Relaxed surfaces of LiTiPd6 (Fm-3m)

Miller indices refer to the conventional cell with roughly a = 7.8 Å. A slab's termination, or an adsorbate's site, needn't be the most stable one. Unless it was free, the lattice is the bulk crystal's, which may come from another functional.

A (111) slab (3 Li, 18 Pd and 3 Ti atoms), relaxed in r2SCAN with the first 8 atoms held:
24
Lattice="5.4802 0 0 -2.7401 4.746 0 0 0 25.8863" pbc="T T F"
Pd 0 1.582 11.825
Ti 2.74 1.582 11.825
Pd -1.37 3.955 11.825
Pd 1.37 3.955 11.825
Pd 1.37 0.791 14.062
Pd 4.11 0.791 14.062
Li 0 3.164 14.062
Pd 2.74 3.164 14.062
Pd 1.363 0.787 7.297
Pd 4.118 0.787 7.297
Pd 2.74 3.173 7.297
Ti 0 3.164 7.596
Li 0 0 9.551
Pd 2.74 0.007 9.571
Pd 1.377 2.369 9.571
Pd 4.104 2.369 9.571
Ti 0 0 16.282
Pd 2.74 0.001 16.295
Pd 1.371 2.373 16.295
Pd 4.109 2.373 16.295
Pd 0 1.56 18.483
Li 2.74 1.582 18.505
Pd -1.389 3.966 18.483
Pd 1.389 3.966 18.483

A (100) slab (3 Li, 18 Pd and 3 Ti atoms), relaxed in r2SCAN with the first 8 atoms held:
24
Lattice="5.4802 0 0 0 5.4802 0 0 0 24.3876" pbc="T T F"
Ti 0 0 11.225
Pd 2.74 0 11.225
Pd 0 2.74 11.225
Li 2.74 2.74 11.225
Pd 1.37 1.37 13.163
Pd 4.11 1.37 13.163
Pd 1.37 4.11 13.163
Pd 4.11 4.11 13.163
Li 0 0 7.299
Pd 2.74 0 7.301
Pd 0 2.74 7.301
Ti 2.74 2.74 7.638
Pd 1.358 1.358 9.243
Pd 4.122 1.358 9.243
Pd 1.358 4.122 9.243
Pd 4.122 4.122 9.243
Li 0 0 15.082
Pd 2.74 0 15.086
Pd 0 2.74 15.086
Ti 2.74 2.74 15.169
Pd 1.383 1.383 16.975
Pd 4.098 1.383 16.975
Pd 1.383 4.098 16.975
Pd 4.098 4.098 16.975

A (110) slab (4 Li, 24 Pd and 4 Ti atoms), relaxed in r2SCAN:
32
Lattice="5.4802 0 0 0 7.7501 0 0 0 25.6603" pbc="T T F"
Pd 1.346 2.072 7.432
Pd 4.134 2.072 7.432
Pd 2.74 3.976 8.666
Li 0 7.723 8.709
Pd 2.74 7.722 8.816
Ti 0 3.732 8.911
Pd 1.358 5.776 10.036
Pd 4.123 5.776 10.036
Pd 1.383 1.938 10.094
Pd 4.097 1.938 10.094
Pd 0 7.735 11.437
Pd 0 3.871 11.478
Li 2.74 3.882 11.462
Ti 2.74 7.686 11.459
Pd 1.377 1.926 12.829
Pd 4.103 1.926 12.829
Pd 1.363 5.801 12.832
Pd 4.117 5.801 12.832
Li 0 0.007 14.198
Ti 0 3.811 14.201
Pd 2.74 3.86 14.223
Pd 2.74 7.746 14.183
Pd 1.383 1.901 15.624
Pd 4.098 1.901 15.624
Pd 1.357 5.813 15.566
Pd 4.123 5.813 15.566
Ti 2.74 7.607 16.749
Pd 0 3.847 16.845
Pd 0 0.101 16.994
Li 2.74 3.848 16.952
Pd 1.394 5.947 18.228
Pd 4.086 5.947 18.228

A (331) slab (6 Li, 36 Pd and 6 Ti atoms), relaxed in r2SCAN with the first 16 atoms held:
48
Lattice="5.4802 0 0 2.7401 11.9437 0 0 0 24.479" pbc="T T F"
Pd 1.37 2.829 10.906
Pd 4.11 2.829 10.906
Pd 2.74 8.801 10.906
Li 5.48 8.801 10.906
Pd 2.74 5.029 11.795
Ti 5.48 5.029 11.795
Pd 4.11 11.001 11.795
Pd 6.85 11.001 11.795
Pd 2.74 1.257 12.684
Li 5.48 1.257 12.684
Pd 4.11 7.229 12.684
Pd 6.85 7.229 12.684
Pd 1.37 3.457 13.573
Pd 4.11 3.457 13.573
Ti 2.74 9.429 13.573
Pd 5.48 9.429 13.573
Pd 1.401 6.107 7.385
Pd 4.08 6.1 7.385
Li 2.741 11.874 7.429
Pd 2.741 0 7.561
Pd 5.473 8.24 8.155
Pd 1.384 2.208 8.263
Pd 4.095 2.209 8.262
Ti 2.743 8.056 8.436
Li 2.74 4.437 9.14
Pd 5.48 4.404 9.138
Pd 4.095 10.297 9.092
Pd 6.868 10.291 9.086
Pd 5.477 0.602 9.977
Ti 2.74 0.675 10.019
Pd 4.127 6.593 10.023
Pd 6.833 6.596 10.02
Li 2.763 5.624 14.512
Pd 5.512 5.628 14.454
Pd 4.128 11.646 14.466
Pd 6.873 11.61 14.452
Ti 2.766 1.839 15.287
Pd 5.428 1.944 15.323
Pd 6.881 7.891 15.392
Pd 4.153 7.811 15.487
Pd 2.794 10.047 16.161
Pd 1.542 3.894 16.303
Li 5.509 10.072 16.259
Pd 4.263 4.175 16.419
Ti 5.616 6.216 16.78
Pd 4.081 0.438 17.026
Pd 1.402 0.521 17.021
Pd 2.616 6.249 17.129
